Relaxed surfaces of Pd3Ni2 (P-3m1)

Miller indices refer to the conventional cell with roughly a = 2.7 Å, c = 10.8 Å. A slab's termination, or an adsorbate's site, needn't be the most stable one. Unless it was free, the lattice is the bulk crystal's, which may come from another functional.

A (0001) slab (2 Ni and 3 Pd atoms, net moment 2.9 μB), relaxed in r2SCAN with the first atom held:
5
Lattice="2.7083 0 0 -1.3541 2.3454 0 0 0 22.5829" pbc="T T F"
Ni 1.354 0.782 11.505
Pd 0 0 7.165
Pd 0 1.564 9.487
Ni 0 1.564 13.405
Pd 1.354 0.782 15.432

A (01-11) slab (10 Ni and 15 Pd atoms, net moment 13.3 μB), relaxed in r2SCAN:
25
Lattice="2.7083 0 0 -1.3541 10.8908 0 0 0 24.6153" pbc="T T F"
Pd 0 8.823 7.221
Pd 0 0.344 7.603
Ni 1.354 6.781 7.907
Pd 1.354 2.741 8.006
Ni 0 4.891 8.638
Pd 1.354 9.092 9.556
Pd 1.354 0.616 9.948
Ni 0 6.94 9.897
Pd 0 2.994 10.367
Ni 1.354 5.151 10.72
Ni 1.354 7.35 11.904
Pd 0 9.513 11.891
Pd 0 1.01 12.308
Pd 1.354 3.399 12.725
Ni 0 5.561 12.711
Ni 0 7.76 13.895
Pd 1.354 9.917 14.249
Pd 1.354 1.405 14.667
Ni 1.354 5.972 14.719
Pd 0 3.819 15.059
Ni 1.354 8.02 15.977
Pd 0 10.17 16.609
Ni 0 6.131 16.708
Pd 0 1.677 17.012
Pd 1.354 4.088 17.394

A (10-11) slab (10 Ni and 15 Pd atoms, net moment 12.8 μB), relaxed in r2SCAN:
25
Lattice="2.7083 0 0 1.3541 10.8908 0 0 0 25.4908" pbc="T T F"
Pd 1.354 2.275 7.271
Pd 2.708 10.507 8.078
Ni 2.708 3.893 8.697
Ni 1.354 5.857 8.75
Pd 2.708 7.956 8.959
Pd 2.708 1.546 9.51
Pd 1.354 9.897 10.412
Ni 2.708 5.337 10.644
Ni 1.354 3.372 10.755
Pd 1.354 7.347 11.328
Pd 1.354 1.023 11.829
Ni 1.354 4.91 12.654
Pd 2.708 9.376 12.745
Ni 2.708 2.95 12.837
Pd 2.708 6.837 13.662
Pd 2.708 0.513 14.163
Ni 2.708 4.488 14.736
Ni 1.354 2.523 14.847
Pd 1.354 8.854 15.079
Pd 1.354 6.314 15.98
Pd 2.708 10.795 16.532
Ni 2.708 2.003 16.741
Ni 1.354 3.967 16.794
Pd 2.708 8.244 17.413
Pd 2.708 5.585 18.22

A (10-10) slab (10 Ni and 15 Pd atoms, net moment 13.4 μB), relaxed in r2SCAN with the first 8 atoms held:
25
Lattice="2.7083 0 0 0 10.6353 0 0 0 25.2253" pbc="T T F"
Pd 0 0 11.049
Pd 1.354 2.332 11.831
Ni 1.354 6.27 11.831
Ni 0 4.365 12.613
Pd 0 8.303 12.613
Pd 1.354 0 13.394
Pd 0 2.332 14.176
Ni 0 6.27 14.176
Pd 1.354 2.491 7.172
Ni 1.354 6.293 7.788
Pd 0 8.406 7.852
Ni 0 4.378 8.219
Pd 1.354 0.054 8.558
Pd 0 2.269 9.504
Ni 0 6.286 9.764
Pd 1.354 8.399 10.227
Ni 1.354 4.384 10.341
Ni 1.354 4.392 14.72
Pd 1.354 8.358 14.959
Pd 0 0.001 15.737
Ni 1.354 6.294 16.31
Pd 1.354 2.25 16.63
Ni 0 4.362 16.685
Pd 0 8.231 17.333
Pd 1.354 10.527 18.058
